Relaxed structures: Im-3m Ta(110) on Pm-3m ThRh3(100)

9 cells of Ta(110) on 4 of ThRh3(100), with [1-1-1] along [010]; the film is strained by +1.5% and −4.3% in the plane and +1.5% along its normal. The learned potential PET-MAD placed the film on the substrate, for up to three pairs of terminations. DFT then relaxed up to 6 Å on each side of the interface, with the rest of the substrate held and the rest of the film rigid, and the same atoms of each slab alone.

The interface (Rh36Ta45Th12), relaxed in r2SCAN+rVV10:
93
Lattice="8.1897 0 0 0 8.1897 0 0 0 35.84" pbc="T T F"
Th 0.003 -0.001 7.028
Th 4.098 -0.001 7.028
Th 0.003 4.094 7.028
Th 4.098 4.094 7.028
Rh 2.05 2.041 7.207
Rh 6.145 2.041 7.207
Rh 2.05 6.136 7.207
Rh 6.145 6.136 7.207
Rh 0.001 2.049 9.07
Rh 4.096 2.049 9.07
Rh 2.049 4.091 9.07
Rh 6.144 4.091 9.07
Rh 0.001 6.144 9.07
Rh 4.096 6.144 9.07
Rh 2.049 8.185 9.07
Rh 6.144 8.185 9.07
Th 4.094 0 11.122
Th 8.188 0 11.122
Rh 2.048 2.049 11.142
Rh 6.143 2.049 11.142
Th 4.094 4.095 11.122
Th 8.188 4.095 11.122
Rh 2.048 6.144 11.142
Rh 6.143 6.144 11.142
Rh 0.02 2.065 13.127
Rh 0 6.091 13.128
Rh 4.089 1.974 13.218
Rh 2.05 4.07 13.163
Rh 6.138 4.093 13.17
Rh 4.078 6.16 13.215
Rh 6.075 8.127 13.163
Rh 2.112 8.165 13.168
Rh 6.154 1.967 14.937
Rh 2.046 1.946 15.079
Rh 2.002 6.143 15.069
Rh 6.145 6.166 15.063
Th 0.012 8.158 15.093
Th 4.08 4.061 15.195
Th 8.183 4.041 15.259
Th 4.085 8.119 15.549
Rh 0.278 2.162 17.318
Rh 8.024 5.87 17.268
Rh 6.387 8.162 17.308
Rh 5.726 2.626 17.358
Rh 1.826 7.924 17.392
Rh 2.968 2.415 17.479
Rh 2.539 5.267 17.474
Rh 5.377 5.451 17.475
Ta 6.977 3.89 19.216
Ta 1.478 3.827 19.312
Ta 4.234 3.904 19.348
Ta 7.837 1.067 19.423
Ta 5.106 1.167 19.353
Ta 3.455 6.666 19.371
Ta 2.385 1.11 19.534
Ta 0.726 6.58 19.485
Ta 6.184 6.662 19.509
Ta 0.627 2.478 21.747
Ta 6.101 2.528 21.716
Ta 7.908 5.202 21.74
Ta 3.368 2.495 21.766
Ta 2.456 5.199 21.751
Ta 5.183 5.234 21.758
Ta 1.567 7.918 21.817
Ta 4.291 7.964 21.773
Ta 7.006 7.979 21.817
Ta 2.462 1.121 24.141
Ta 5.192 1.121 24.141
Ta 7.922 1.121 24.141
Ta 1.552 3.851 24.141
Ta 4.282 3.851 24.141
Ta 7.012 3.851 24.141
Ta 0.642 6.581 24.141
Ta 3.372 6.581 24.141
Ta 6.102 6.581 24.141
Ta 0.642 2.486 26.529
Ta 3.372 2.486 26.529
Ta 6.102 2.486 26.529
Ta 2.462 5.216 26.529
Ta 5.192 5.216 26.529
Ta 7.922 5.216 26.529
Ta 1.552 7.946 26.529
Ta 4.282 7.946 26.529
Ta 7.012 7.946 26.529
Ta 2.463 1.121 28.772
Ta 5.193 1.121 28.772
Ta 7.923 1.121 28.772
Ta 1.554 3.851 28.772
Ta 4.283 3.851 28.772
Ta 7.013 3.851 28.772
Ta 0.643 6.581 28.772
Ta 3.373 6.581 28.772
Ta 6.103 6.581 28.772

The strained slab of Im-3m Ta(110) alone (Ta45), relaxed in r2SCAN+rVV10:
45
Lattice="8.1897 0 0 0 8.1897 0 0 0 22.4" pbc="T T F"
Ta 2.495 0.722 6.57
Ta 5.224 0.724 6.57
Ta 7.955 0.723 6.57
Ta 1.585 3.452 6.57
Ta 4.315 3.453 6.57
Ta 7.045 3.454 6.57
Ta 0.675 6.182 6.57
Ta 3.405 6.183 6.57
Ta 6.135 6.184 6.57
Ta 0.675 2.088 8.851
Ta 3.405 2.088 8.852
Ta 6.135 2.088 8.851
Ta 2.494 4.818 8.851
Ta 5.225 4.818 8.851
Ta 7.954 4.818 8.852
Ta 1.585 7.548 8.851
Ta 4.315 7.548 8.852
Ta 7.045 7.548 8.851
Ta 2.495 0.723 11.201
Ta 5.225 0.723 11.201
Ta 7.955 0.723 11.201
Ta 1.585 3.453 11.201
Ta 4.315 3.453 11.201
Ta 7.045 3.453 11.201
Ta 0.675 6.183 11.201
Ta 3.405 6.183 11.201
Ta 6.135 6.183 11.201
Ta 0.675 2.088 13.59
Ta 3.405 2.088 13.59
Ta 6.135 2.088 13.59
Ta 2.495 4.818 13.59
Ta 5.225 4.818 13.59
Ta 7.955 4.818 13.59
Ta 1.585 7.548 13.59
Ta 4.315 7.548 13.59
Ta 7.045 7.548 13.59
Ta 2.496 0.723 15.832
Ta 5.226 0.723 15.832
Ta 7.956 0.723 15.832
Ta 1.586 3.453 15.832
Ta 4.316 3.453 15.832
Ta 7.046 3.453 15.832
Ta 0.676 6.183 15.832
Ta 3.406 6.183 15.832
Ta 6.136 6.183 15.832
